Relaxed structures from a DFT study of Hf on Te's site in free-standing monolayer 2H-MoTe2

They can include metastable forms and reference structures, such as a clean host or a free molecule. Learned potentials proposed many of the starting structures, and made any amorphous part.

A slab (HfMo36Te71, charge +2), relaxed in HSE06:
108
Lattice="21.0747 0 0 -10.5374 18.2512 0 0 0 20" pbc="T T F"
Te 0 2.045 8.052
Te -1.772 5.084 8.199
Te 1.771 5.082 8.2
Te -8.712 17.2 8.187
Te 8.713 17.2 8.185
Te 3.487 2.036 8.304
Te 17.589 2.038 8.304
Te 5.269 5.069 8.345
Te 15.805 5.07 8.344
Te -3.531 8.109 8.321
Te 0 8.118 8.317
Te 3.529 8.107 8.32
Te 7.034 8.104 8.347
Te 14.04 8.104 8.347
Te -5.273 11.146 8.343
Te 5.272 11.146 8.342
Te 8.782 11.138 8.338
Te 12.292 11.138 8.338
Te -1.763 11.166 8.321
Te 1.762 11.165 8.32
Te -7.028 14.187 8.335
Te -3.51 14.2 8.334
Te -0.001 14.208 8.345
Te 3.51 14.199 8.332
Te 7.028 14.187 8.334
Te 10.537 14.176 8.288
Te -5.244 17.241 8.315
Te 5.244 17.241 8.313
Te 7.008 2.049 8.362
Te 10.537 2.043 8.377
Te 14.067 2.049 8.361
Te 8.78 5.069 8.371
Te 12.294 5.069 8.371
Te 10.537 8.099 8.358
Te -1.755 17.256 8.359
Te 1.755 17.256 8.359
Mo 0 0.032 9.86
Mo -1.555 3.088 9.98
Mo 1.557 3.085 9.98
Mo -0.001 5.965 10.02
Mo 7.001 0.017 10.138
Mo 14.074 0.017 10.137
Mo 5.211 3.053 10.129
Mo 15.863 3.054 10.128
Mo -3.452 6.047 10.096
Mo 3.451 6.046 10.096
Mo 7.011 6.088 10.149
Mo 14.064 6.089 10.148
Mo -1.777 9.124 10.098
Mo 1.777 9.124 10.098
Mo 5.271 9.107 10.13
Mo 8.783 9.121 10.143
Mo 12.291 9.121 10.143
Mo 15.803 9.108 10.131
Mo -3.513 12.171 10.124
Mo 0 12.159 10.117
Mo 3.513 12.171 10.123
Mo 7.035 12.162 10.125
Mo 10.537 12.176 10.117
Mo 14.039 12.162 10.126
Mo -5.274 15.225 10.115
Mo -1.766 15.215 10.134
Mo 1.765 15.215 10.133
Mo 5.273 15.225 10.113
Mo 8.833 15.247 10.071
Mo 12.241 15.246 10.072
Mo -7.061 18.233 10.06
Mo 7.061 18.233 10.058
Mo 10.537 0.012 10.154
Mo 8.764 3.048 10.163
Mo 12.311 3.048 10.163
Mo 10.537 6.084 10.16
Hf 0 1.708 11.844
Te 3.322 2.021 11.841
Te 17.754 2.022 11.838
Te 0 8.052 11.825
Te -8.847 17.329 11.838
Te 8.846 17.329 11.838
Te 6.971 2.039 11.932
Te 10.538 2.035 11.947
Te 14.105 2.039 11.931
Te -1.671 4.998 11.88
Te 1.669 4.996 11.879
Te 5.224 5.074 11.914
Te 8.768 5.076 11.948
Te 12.307 5.076 11.948
Te 15.85 5.074 11.913
Te -3.494 8.085 11.9
Te 3.493 8.084 11.899
Te 7.02 8.116 11.937
Te 10.537 8.116 11.942
Te 14.054 8.116 11.937
Te -1.756 11.142 11.905
Te 1.756 11.142 11.904
Te -5.27 11.152 11.912
Te 5.269 11.152 11.911
Te 8.786 11.161 11.921
Te 12.288 11.161 11.921
Te -7.064 14.226 11.877
Te -3.528 14.2 11.916
Te 0 14.19 11.911
Te 3.528 14.2 11.914
Te 7.063 14.226 11.875
Te 10.537 14.212 11.891
Te -1.772 17.244 11.928
Te 1.773 17.244 11.927
Te -5.309 17.253 11.897
Te 5.309 17.253 11.895

A slab (HfMo36Te71, charge +1, net moment 1 μB), relaxed in HSE06:
108
Lattice="21.0747 0 0 -10.5374 18.2512 0 0 0 20" pbc="T T F"
Te -0.001 2.035 8.062
Te -1.76 5.101 8.219
Te 1.759 5.105 8.212
Te -8.72 17.201 8.193
Te 8.72 17.204 8.198
Te 3.518 2.02 8.254
Te 7.017 2.04 8.347
Te 17.56 2.022 8.266
Te 5.268 5.067 8.33
Te 15.806 5.066 8.334
Te -3.522 8.109 8.33
Te -0.001 8.141 8.301
Te 3.522 8.111 8.328
Te -5.272 11.146 8.345
Te 5.272 11.148 8.346
Te 8.781 11.141 8.345
Te 12.292 11.14 8.344
Te -1.761 11.164 8.331
Te 1.761 11.165 8.331
Te -7.028 14.184 8.332
Te -3.508 14.193 8.334
Te 0.001 14.202 8.344
Te 3.509 14.194 8.337
Te 7.028 14.186 8.336
Te 10.536 14.181 8.301
Te -5.24 17.229 8.304
Te -1.75 17.246 8.348
Te 5.241 17.231 8.309
Te 10.538 2.037 8.365
Te 14.057 2.04 8.351
Te 8.781 5.068 8.361
Te 12.293 5.068 8.362
Te 7.03 8.105 8.351
Te 10.537 8.101 8.358
Te 14.045 8.104 8.352
Te 1.752 17.246 8.35
Mo 0.003 0.037 9.88
Mo -1.624 3.034 9.96
Mo 1.632 3.035 9.95
Mo 0.001 6.053 10.032
Mo -7.044 18.241 10.043
Mo 7.044 18.24 10.049
Mo 7.01 0.006 10.122
Mo 10.537 0.006 10.144
Mo 14.064 0.007 10.127
Mo 5.215 3.041 10.105
Mo 8.768 3.044 10.149
Mo 15.856 3.042 10.111
Mo -3.477 6.049 10.093
Mo 3.476 6.048 10.089
Mo 7.012 6.078 10.139
Mo 14.061 6.078 10.142
Mo -1.76 9.123 10.106
Mo 1.759 9.124 10.105
Mo 5.268 9.115 10.133
Mo 8.783 9.12 10.143
Mo 12.291 9.12 10.143
Mo 15.806 9.114 10.133
Mo -3.516 12.168 10.127
Mo 0 12.165 10.124
Mo 3.516 12.169 10.128
Mo 7.032 12.165 10.131
Mo 10.537 12.175 10.123
Mo 14.043 12.164 10.129
Mo -5.273 15.219 10.109
Mo -1.761 15.213 10.13
Mo 1.762 15.213 10.132
Mo 5.273 15.22 10.114
Mo 8.819 15.245 10.078
Mo 12.257 15.244 10.075
Mo 12.306 3.044 10.151
Mo 10.537 6.08 10.153
Hf 0.019 1.82 11.806
Te 3.354 2.012 11.832
Te 17.716 2.014 11.837
Te -1.674 4.987 11.845
Te 1.675 4.984 11.841
Te -8.837 17.339 11.827
Te 8.842 17.342 11.828
Te 6.973 2.033 11.91
Te 10.536 2.031 11.934
Te 14.098 2.033 11.915
Te 5.227 5.058 11.9
Te 8.767 5.069 11.936
Te 12.305 5.069 11.938
Te 15.845 5.06 11.905
Te -3.492 8.078 11.896
Te 0 8.074 11.86
Te 3.492 8.076 11.893
Te 7.017 8.107 11.929
Te 10.537 8.111 11.938
Te 14.057 8.108 11.93
Te -1.756 11.144 11.908
Te 1.756 11.143 11.908
Te -5.27 11.152 11.917
Te 5.27 11.151 11.917
Te 8.785 11.16 11.922
Te 12.29 11.16 11.921
Te -7.057 14.227 11.88
Te -3.526 14.201 11.912
Te -0.001 14.194 11.914
Te 3.526 14.201 11.914
Te 7.059 14.228 11.883
Te 10.539 14.22 11.89
Te -1.771 17.243 11.919
Te 1.769 17.242 11.921
Te -5.305 17.252 11.881
Te 5.304 17.252 11.887

A slab (HfMo36Te71, charge +1, net moment 1 μB), relaxed in HSE06:
108
Lattice="21.0747 0 0 -10.5374 18.2512 0 0 0 20" pbc="T T F"
Te 0.004 2.035 8.069
Te -1.759 5.111 8.209
Te 1.757 5.087 8.232
Te -8.72 17.204 8.193
Te 8.727 17.208 8.205
Te 3.511 2.025 8.267
Te 7.017 2.039 8.341
Te 14.059 2.042 8.347
Te 17.553 2.019 8.255
Te 5.264 5.065 8.332
Te 15.804 5.067 8.325
Te -3.523 8.11 8.325
Te 0.002 8.137 8.299
Te 3.52 8.105 8.328
Te 7.026 8.105 8.347
Te 10.534 8.104 8.35
Te 14.043 8.106 8.344
Te -5.273 11.149 8.338
Te 5.272 11.147 8.342
Te 8.781 11.143 8.341
Te 12.291 11.143 8.338
Te -1.76 11.164 8.324
Te 1.762 11.162 8.329
Te -7.029 14.187 8.33
Te -3.508 14.194 8.328
Te 0.003 14.202 8.337
Te 3.512 14.194 8.333
Te 7.031 14.188 8.334
Te 10.536 14.185 8.301
Te -5.242 17.231 8.303
Te -1.75 17.246 8.342
Te 1.754 17.247 8.343
Te 5.246 17.232 8.307
Te 10.537 2.037 8.357
Te 8.778 5.069 8.355
Te 12.291 5.069 8.353
Mo 0.011 0.041 9.888
Mo -1.641 3.041 9.946
Mo 1.623 3.019 9.976
Mo -0.011 6.054 10.036
Mo -7.048 18.238 10.046
Mo 7.013 0.008 10.119
Mo 10.539 0.006 10.137
Mo 14.066 0.007 10.121
Mo 5.222 3.038 10.106
Mo 8.768 3.044 10.142
Mo 12.303 3.047 10.143
Mo 15.859 3.048 10.105
Mo -3.482 6.047 10.087
Mo 3.475 6.049 10.095
Mo 7.011 6.079 10.136
Mo 10.536 6.083 10.144
Mo 14.06 6.079 10.132
Mo -1.758 9.124 10.1
Mo 1.759 9.12 10.104
Mo 5.266 9.114 10.13
Mo 8.782 9.121 10.137
Mo 12.289 9.121 10.135
Mo 15.805 9.117 10.125
Mo -3.515 12.169 10.12
Mo 0 12.166 10.118
Mo 3.517 12.169 10.124
Mo 7.031 12.165 10.127
Mo 10.537 12.177 10.119
Mo 14.042 12.165 10.123
Mo -5.27 15.218 10.106
Mo -1.76 15.212 10.124
Mo 1.762 15.214 10.126
Mo 5.276 15.222 10.111
Mo 8.819 15.245 10.08
Mo 12.257 15.248 10.076
Mo 7.043 18.248 10.051
Hf -0.099 1.823 11.815
Te 3.368 2.01 11.836
Te 17.712 2.018 11.842
Te -1.682 4.987 11.842
Te 1.671 4.986 11.847
Te -8.837 17.342 11.83
Te 8.839 17.34 11.833
Te 6.979 2.032 11.91
Te 10.536 2.031 11.927
Te 14.097 2.037 11.906
Te 5.23 5.057 11.902
Te 8.769 5.069 11.93
Te 12.303 5.071 11.93
Te 15.841 5.064 11.9
Te -3.494 8.079 11.887
Te -0.003 8.076 11.86
Te 3.491 8.078 11.896
Te 7.017 8.107 11.925
Te 10.536 8.112 11.931
Te 14.055 8.109 11.921
Te -1.757 11.145 11.901
Te 1.755 11.144 11.903
Te -5.27 11.153 11.91
Te 5.269 11.151 11.914
Te 8.785 11.16 11.917
Te 12.29 11.16 11.915
Te -7.056 14.228 11.877
Te -3.524 14.2 11.906
Te 0 14.194 11.908
Te 3.526 14.201 11.909
Te 7.058 14.226 11.882
Te 10.541 14.22 11.889
Te -1.768 17.242 11.912
Te 1.769 17.243 11.915
Te -5.301 17.25 11.878
Te 5.303 17.254 11.885

A slab (HfMo36Te71), relaxed in HSE06:
108
Lattice="21.0747 0 0 -10.5374 18.2512 0 0 0 20" pbc="T T F"
Te 0 2.026 8.084
Te 3.552 1.999 8.215
Te 17.522 1.998 8.213
Te -1.751 5.118 8.215
Te 1.751 5.117 8.216
Te -8.734 17.215 8.212
Te 8.734 17.214 8.212
Te 7.027 2.031 8.324
Te 10.537 2.03 8.338
Te 14.047 2.031 8.324
Te 5.265 5.067 8.31
Te 8.781 5.07 8.337
Te 12.293 5.07 8.337
Te 15.809 5.068 8.31
Te -3.517 8.111 8.326
Te 0 8.147 8.295
Te 3.517 8.111 8.326
Te 7.026 8.11 8.338
Te 10.537 8.11 8.341
Te 14.049 8.111 8.338
Te 5.271 11.15 8.338
Te -5.271 11.15 8.339
Te -1.76 11.161 8.329
Te 1.759 11.161 8.329
Te 8.782 11.151 8.337
Te 12.293 11.151 8.337
Te -7.026 14.188 8.324
Te -3.506 14.186 8.328
Te 0 14.194 8.334
Te 3.506 14.186 8.327
Te 7.026 14.188 8.324
Te 10.537 14.197 8.308
Te -5.237 17.218 8.292
Te -1.747 17.234 8.327
Te 1.747 17.234 8.327
Te 5.237 17.218 8.292
Mo 0 0.05 9.918
Mo -1.708 3.011 9.922
Mo 1.706 3.011 9.924
Mo 0 6.088 10.035
Mo -7.02 18.248 10.032
Mo 7.02 18.248 10.031
Mo 10.537 -0.001 10.12
Mo 5.229 3.035 10.079
Mo 8.775 3.042 10.122
Mo 12.299 3.042 10.121
Mo 15.846 3.035 10.078
Mo -3.488 6.051 10.079
Mo 3.488 6.051 10.079
Mo 7.015 6.077 10.117
Mo 10.537 6.083 10.127
Mo 14.06 6.077 10.117
Mo -1.753 9.124 10.104
Mo 1.753 9.124 10.104
Mo 5.267 9.118 10.123
Mo 8.782 9.124 10.128
Mo 12.293 9.124 10.128
Mo 15.808 9.119 10.123
Mo -3.513 12.166 10.122
Mo 0 12.165 10.12
Mo 3.513 12.166 10.122
Mo 7.028 12.17 10.122
Mo 10.537 12.178 10.116
Mo 14.046 12.17 10.122
Mo -8.796 15.244 10.077
Mo -5.267 15.211 10.102
Mo -1.758 15.209 10.119
Mo 1.758 15.209 10.118
Mo 5.267 15.211 10.101
Mo 8.795 15.245 10.076
Mo -3.514 18.247 10.102
Mo 3.514 18.248 10.101
Hf -0.004 2.017 11.749
Te 3.393 2.01 11.818
Te 17.681 2.01 11.818
Te -1.683 4.973 11.817
Te 1.682 4.972 11.818
Te -8.827 17.346 11.815
Te 8.826 17.346 11.816
Te 6.983 2.03 11.883
Te 10.537 2.028 11.907
Te 14.091 2.03 11.882
Te 5.237 5.05 11.88
Te 8.771 5.066 11.91
Te 12.303 5.066 11.91
Te 15.838 5.05 11.88
Te -3.495 8.073 11.884
Te 0 8.082 11.868
Te 3.495 8.073 11.884
Te 7.018 8.103 11.91
Te 10.537 8.11 11.916
Te 14.056 8.103 11.91
Te -1.756 11.143 11.904
Te 1.756 11.143 11.904
Te -5.27 11.151 11.909
Te 5.27 11.151 11.908
Te 8.784 11.162 11.909
Te 12.29 11.162 11.909
Te -7.048 14.228 11.882
Te -3.521 14.2 11.903
Te 0 14.195 11.905
Te 3.521 14.2 11.902
Te 7.048 14.228 11.882
Te 10.537 14.231 11.878
Te -1.765 17.241 11.902
Te 1.765 17.241 11.902
Te 5.293 17.25 11.865
Te -5.293 17.25 11.866

A slab (HfMo36Te71), relaxed in HSE06:
108
Lattice="21.0747 0 0 -10.5374 18.2512 0 0 0 20" pbc="T T F"
Te 3.577 2.01 8.128
Te 17.494 2.008 8.124
Te -1.773 5.141 8.123
Te 1.772 5.136 8.128
Te -8.728 17.187 8.123
Te 8.729 17.188 8.123
Te 7.05 2.023 8.247
Te 14.023 2.023 8.245
Te -3.522 8.138 8.242
Te 3.52 8.136 8.246
Te -7.006 14.174 8.242
Te 7.006 14.174 8.245
Te 10.536 2.028 8.323
Te 5.249 5.058 8.339
Te 8.78 5.07 8.269
Te 12.292 5.07 8.267
Te 15.824 5.058 8.335
Te 0 8.108 8.329
Te 7.024 8.111 8.269
Te 10.535 8.111 8.32
Te 14.047 8.111 8.266
Te -5.269 11.154 8.319
Te -1.756 11.162 8.259
Te 1.755 11.162 8.261
Te 5.267 11.152 8.323
Te 8.78 11.152 8.267
Te 12.292 11.152 8.266
Te -3.505 14.192 8.26
Te -0.001 14.195 8.316
Te 3.504 14.192 8.261
Te 10.536 14.217 8.335
Te -5.272 17.239 8.33
Te -1.75 17.232 8.261
Te 1.749 17.232 8.261
Te 5.272 17.239 8.33
Te -0.003 2.026 8.457
Mo 1.979 3.171 9.933
Mo 19.086 3.176 9.926
Mo 10.537 17.981 9.925
Mo 3.401 0.063 10.009
Mo 17.676 0.065 10.009
Mo 5.262 2.932 10.042
Mo 15.812 2.931 10.04
Mo -0.001 5.956 10.009
Mo -3.417 6.135 10.038
Mo 3.413 6.133 10.042
Mo -8.689 15.267 10.038
Mo 8.688 15.27 10.04
Mo 7.076 0.032 10.06
Mo 13.999 0.032 10.06
Mo 8.742 3.061 10.074
Mo 12.33 3.061 10.072
Mo 10.536 6.044 10.074
Mo 7.06 6.104 10.068
Mo 14.014 6.103 10.065
Mo 5.265 9.083 10.073
Mo 8.747 9.144 10.074
Mo 12.326 9.144 10.072
Mo 15.808 9.084 10.07
Mo -1.811 9.154 10.058
Mo 1.809 9.154 10.06
Mo -0.001 12.129 10.069
Mo 10.536 12.127 10.065
Mo -3.475 12.189 10.07
Mo 3.474 12.189 10.072
Mo 7.059 12.19 10.072
Mo 14.015 12.19 10.07
Mo -5.271 15.148 10.058
Mo 5.271 15.149 10.06
Mo -1.79 15.228 10.069
Mo 1.788 15.228 10.07
Mo -0.001 18.207 10.072
Hf -0.013 2.018 11.402
Te 10.536 2.027 11.824
Te 5.231 5.048 11.766
Te 15.842 5.049 11.762
Te -0.002 8.064 11.759
Te 10.537 8.111 11.829
Te -5.269 11.154 11.822
Te 5.267 11.153 11.824
Te -0.001 14.195 11.824
Te 10.537 14.237 11.762
Te -5.311 17.26 11.759
Te 5.311 17.262 11.759
Te 3.454 2.02 11.859
Te 7.016 2.021 11.876
Te 14.057 2.022 11.875
Te 17.619 2.022 11.859
Te -1.727 5.029 11.855
Te 1.72 5.024 11.859
Te 8.774 5.069 11.877
Te 12.3 5.07 11.875
Te -3.505 8.109 11.873
Te 3.502 8.107 11.876
Te 7.021 8.106 11.877
Te 14.053 8.106 11.873
Te -1.755 11.149 11.873
Te 1.752 11.15 11.875
Te 8.784 11.159 11.875
Te 12.29 11.159 11.873
Te -7.024 14.203 11.873
Te -3.515 14.199 11.873
Te 3.514 14.2 11.874
Te 7.023 14.204 11.875
Te -1.762 17.236 11.875
Te 1.761 17.236 11.874
Te -8.802 17.283 11.855
Te 8.804 17.288 11.859

A slab (HfMo36Te71, charge -1, net moment 1 μB), relaxed in HSE06:
108
Lattice="21.0747 0 0 -10.5374 18.2512 0 0 0 20" pbc="T T F"
Te -1.775 5.254 8.082
Te -8.689 17.158 8.114
Te 3.515 2.024 8.209
Te 17.495 1.986 8.189
Te 1.747 5.101 8.206
Te 8.701 17.155 8.158
Te 7.023 2.031 8.303
Te 14.03 2.032 8.3
Te 8.764 5.067 8.324
Te 12.284 5.067 8.313
Te 15.831 5.077 8.346
Te 0.005 8.147 8.341
Te 3.508 8.125 8.297
Te 7.01 8.1 8.323
Te 14.042 8.115 8.297
Te -3.529 8.197 8.251
Te 8.768 11.141 8.309
Te 12.289 11.146 8.298
Te -5.263 11.172 8.327
Te -1.747 11.194 8.286
Te 1.758 11.176 8.304
Te -6.981 14.161 8.255
Te -3.491 14.209 8.29
Te 0.004 14.213 8.342
Te 3.5 14.191 8.312
Te 6.999 14.16 8.299
Te 10.547 14.202 8.346
Te -1.75 17.248 8.308
Te 1.748 17.245 8.319
Te 5.236 17.214 8.325
Te 10.526 2.035 8.359
Te 5.229 5.054 8.376
Te 10.524 8.103 8.35
Te 5.257 11.142 8.357
Te -5.268 17.247 8.35
Te -0.088 1.991 8.494
Mo 19.065 3.342 9.9
Mo 10.575 17.895 9.918
Mo 3.407 0.036 10.039
Mo 1.859 3.12 10.017
Mo -0.027 6.02 10.03
Mo -3.433 6.203 10.04
Mo -8.664 15.232 10.046
Mo 7.061 18.216 10.041
Mo 7.06 0.029 10.102
Mo 14.028 0.022 10.104
Mo 5.233 2.95 10.092
Mo 15.82 2.974 10.071
Mo 8.739 3.055 10.122
Mo 12.313 3.056 10.116
Mo 3.411 6.119 10.089
Mo 7.032 6.09 10.119
Mo 10.529 6.053 10.117
Mo 14.026 6.104 10.092
Mo 5.252 9.087 10.119
Mo 8.748 9.132 10.116
Mo 12.312 9.136 10.101
Mo 15.802 9.123 10.087
Mo -1.806 9.186 10.076
Mo 1.795 9.167 10.098
Mo 10.535 12.127 10.091
Mo -3.48 12.202 10.093
Mo 0.001 12.16 10.104
Mo 3.481 12.185 10.116
Mo 7.039 12.166 10.114
Mo 14.032 12.184 10.089
Mo -5.264 15.157 10.08
Mo -1.775 15.234 10.106
Mo 1.775 15.227 10.114
Mo 5.258 15.173 10.102
Mo 8.716 15.236 10.068
Mo -0.006 18.232 10.119
Hf -0.284 1.892 11.382
Te 17.667 2.013 11.836
Te 5.206 5.043 11.831
Te 15.863 5.08 11.791
Te -0.016 8.096 11.797
Te 10.561 14.226 11.791
Te 5.29 17.244 11.846
Te -5.318 17.253 11.799
Te 3.408 2.003 11.889
Te 6.992 2.022 11.914
Te 10.531 2.035 11.882
Te 14.077 2.038 11.902
Te 1.672 5.025 11.882
Te -1.758 5.111 11.878
Te 8.765 5.069 11.918
Te 12.307 5.076 11.905
Te 3.483 8.102 11.913
Te 7.01 8.102 11.916
Te 10.536 8.112 11.874
Te 14.056 8.114 11.89
Te -3.513 8.152 11.888
Te 5.259 11.147 11.879
Te -5.266 11.169 11.854
Te -1.757 11.171 11.896
Te 1.746 11.161 11.91
Te 8.786 11.156 11.906
Te 12.294 11.159 11.89
Te -7.01 14.194 11.892
Te -3.513 14.208 11.897
Te -0.004 14.206 11.876
Te 3.511 14.201 11.912
Te 7.028 14.198 11.897
Te -8.794 17.236 11.871
Te -1.766 17.244 11.911
Te 1.763 17.248 11.907
Te 8.8 17.272 11.871

A slab (HfMo36Te71, charge -1, net moment 1 μB), relaxed in HSE06:
108
Lattice="21.0747 0 0 -10.5374 18.2512 0 0 0 20" pbc="T T F"
Te 0 2.03 8.085
Te 3.551 2.001 8.213
Te 17.524 2.002 8.213
Te -1.75 5.118 8.213
Te 1.75 5.119 8.213
Te -8.733 17.218 8.212
Te 8.733 17.218 8.212
Te 7.027 2.032 8.329
Te 10.538 2.032 8.348
Te 14.048 2.032 8.329
Te 5.264 5.067 8.319
Te 8.782 5.071 8.343
Te 12.293 5.071 8.343
Te 15.811 5.067 8.319
Te -3.517 8.111 8.327
Te 0 8.146 8.298
Te 3.517 8.112 8.327
Te 7.026 8.111 8.346
Te 14.049 8.111 8.346
Te -5.269 11.15 8.345
Te 5.269 11.15 8.345
Te -1.759 11.161 8.332
Te 1.759 11.161 8.332
Te 8.782 11.154 8.344
Te 12.293 11.154 8.344
Te -7.026 14.19 8.331
Te -3.507 14.188 8.332
Te 0 14.194 8.34
Te 3.507 14.188 8.332
Te 7.025 14.19 8.331
Te 10.537 14.201 8.316
Te -5.238 17.221 8.299
Te -1.747 17.236 8.333
Te 1.747 17.236 8.332
Te 5.238 17.221 8.299
Te 10.538 8.112 8.353
Mo 0 0.054 9.914
Mo -1.707 3.016 9.922
Mo 1.708 3.016 9.92
Mo 3.512 0.006 10.032
Mo 17.562 0.006 10.032
Mo 0 6.082 10.032
Mo 7.023 -0.001 10.105
Mo 10.537 -0.002 10.124
Mo 14.051 -0.001 10.104
Mo 5.224 3.029 10.079
Mo 8.77 3.044 10.126
Mo 12.305 3.044 10.126
Mo 15.851 3.029 10.08
Mo -3.478 6.053 10.079
Mo 3.479 6.053 10.079
Mo 7.015 6.075 10.12
Mo 10.537 6.081 10.133
Mo 14.059 6.075 10.12
Mo -5.263 9.116 10.126
Mo -1.755 9.123 10.104
Mo 1.754 9.123 10.104
Mo 5.263 9.117 10.125
Mo 8.779 9.129 10.133
Mo 12.296 9.129 10.133
Mo -7.026 12.17 10.126
Mo -3.511 12.168 10.124
Mo 0 12.163 10.121
Mo 3.511 12.168 10.124
Mo 7.026 12.17 10.125
Mo 10.537 12.182 10.12
Mo -5.266 15.213 10.104
Mo -1.76 15.21 10.121
Mo 1.759 15.21 10.121
Mo 5.266 15.213 10.104
Mo -8.794 15.254 10.078
Mo 8.794 15.253 10.078
Hf 0.003 2.016 11.741
Te 3.389 2.014 11.819
Te 17.686 2.014 11.819
Te -1.68 4.972 11.817
Te 1.68 4.973 11.816
Te -8.829 17.354 11.814
Te 8.829 17.354 11.813
Te 6.98 2.031 11.884
Te 10.538 2.03 11.905
Te 14.094 2.031 11.884
Te 5.232 5.049 11.874
Te 15.843 5.049 11.874
Te 8.77 5.067 11.912
Te 12.304 5.067 11.912
Te -3.492 8.072 11.885
Te 0 8.08 11.863
Te 3.492 8.072 11.884
Te 7.016 8.103 11.909
Te 10.537 8.113 11.915
Te 14.058 8.103 11.91
Te -1.755 11.142 11.902
Te 1.755 11.142 11.902
Te -5.267 11.151 11.907
Te 5.267 11.151 11.907
Te 8.784 11.167 11.911
Te 12.29 11.167 11.911
Te -7.049 14.231 11.88
Te -3.522 14.201 11.903
Te 0 14.194 11.902
Te 3.522 14.201 11.903
Te 7.049 14.231 11.88
Te 10.537 14.238 11.875
Te -1.766 17.242 11.903
Te 1.765 17.242 11.903
Te -5.296 17.254 11.863
Te 5.296 17.254 11.863

A slab (HfMo36Te71, charge -1, net moment 1 μB), relaxed in HSE06:
108
Lattice="21.0747 0 0 -10.5374 18.2512 0 0 0 20" pbc="T T F"
Te 0.386 2.036 7.74
Te 17.172 1.983 7.827
Te -8.6 17.177 7.912
Te 3.771 1.984 7.958
Te 5.067 17.128 7.977
Te 8.782 17.359 8.025
Te 13.892 2.015 8.108
Te -6.993 14.171 8.138
Te 7.02 14.22 8.135
Te 10.548 14.241 8.099
Te -5.134 17.183 8.09
Te 7.112 2.031 8.169
Te 10.51 2.028 8.176
Te 5.259 5.092 8.223
Te 8.776 5.096 8.213
Te 12.275 5.094 8.225
Te 15.817 5.164 8.232
Te 7.009 8.125 8.24
Te 10.522 8.14 8.212
Te 14.04 8.145 8.231
Te -5.257 11.139 8.198
Te 1.736 11.08 8.248
Te 5.261 11.134 8.209
Te 8.775 11.181 8.199
Te 12.283 11.173 8.184
Te -3.472 14.14 8.168
Te -0.007 14.132 8.182
Te 3.469 14.127 8.173
Te -1.721 17.196 8.154
Te 1.682 17.193 8.155
Te 1.696 5.083 8.327
Te -0.048 8.026 8.289
Te -3.485 8.069 8.308
Te 3.489 8.072 8.276
Te -1.751 11.091 8.255
Te -1.777 4.65 8.727
Mo 19.354 1.585 9.341
Mo 0.43 0.155 9.661
Mo 6.717 18.214 9.722
Mo 2.069 2.807 9.782
Mo 8.818 15.309 9.842
Mo -6.91 18.241 9.809
Mo 5.327 3.007 9.94
Mo 15.607 3.065 9.876
Mo 10.542 12.254 9.947
Mo -5.232 15.197 9.916
Mo 5.234 15.232 9.901
Mo -8.766 15.287 9.863
Mo -3.456 18.227 9.93
Mo 3.464 18.208 9.895
Mo 8.805 3.05 9.987
Mo 12.238 3.017 9.978
Mo 7.024 6.08 10.012
Mo 10.514 6.114 10.002
Mo 14.018 6.117 10.012
Mo 5.259 9.136 10.031
Mo -5.284 9.167 10.025
Mo 8.779 9.16 10.001
Mo 12.267 9.168 9.998
Mo 3.512 12.14 9.995
Mo -7.028 12.184 9.959
Mo -3.518 12.16 9.998
Mo -0.005 12.153 10.016
Mo 7.016 12.218 9.962
Mo -1.741 15.185 9.964
Mo 1.728 15.178 9.957
Mo -0.023 18.244 9.961
Mo 3.529 6.041 10.051
Mo -1.739 9.116 10.097
Mo 1.73 9.079 10.062
Mo 17.499 6.122 10.165
Mo -0.074 6.161 10.205
Hf -0.552 3.249 10.966
Te 8.892 17.629 11.336
Te 17.626 2.113 11.412
Te -8.706 17.37 11.648
Te 3.6 1.909 11.723
Te 7.056 1.994 11.742
Te 14.01 1.975 11.73
Te 8.788 11.235 11.745
Te 3.525 14.206 11.73
Te -7.047 14.26 11.686
Te 7.071 14.33 11.672
Te 10.533 14.35 11.677
Te -5.236 17.223 11.677
Te 1.745 17.221 11.724
Te 5.234 17.248 11.703
Te 10.525 2.005 11.78
Te 1.747 4.827 11.775
Te 5.296 5.005 11.79
Te 15.704 5.016 11.806
Te 8.784 5.071 11.792
Te 12.26 5.062 11.77
Te 3.516 8.076 11.829
Te 7.032 8.125 11.795
Te 10.525 8.147 11.79
Te 14.015 8.147 11.793
Te -5.301 11.204 11.788
Te -1.768 11.184 11.822
Te 1.765 11.152 11.802
Te 5.292 11.193 11.786
Te 12.27 11.226 11.754
Te -3.517 14.206 11.75
Te 0.001 14.194 11.777
Te -1.749 17.214 11.751
Te -3.576 8.199 11.878
Te 0.014 8.17 11.949
Te -1.861 5.346 12.26
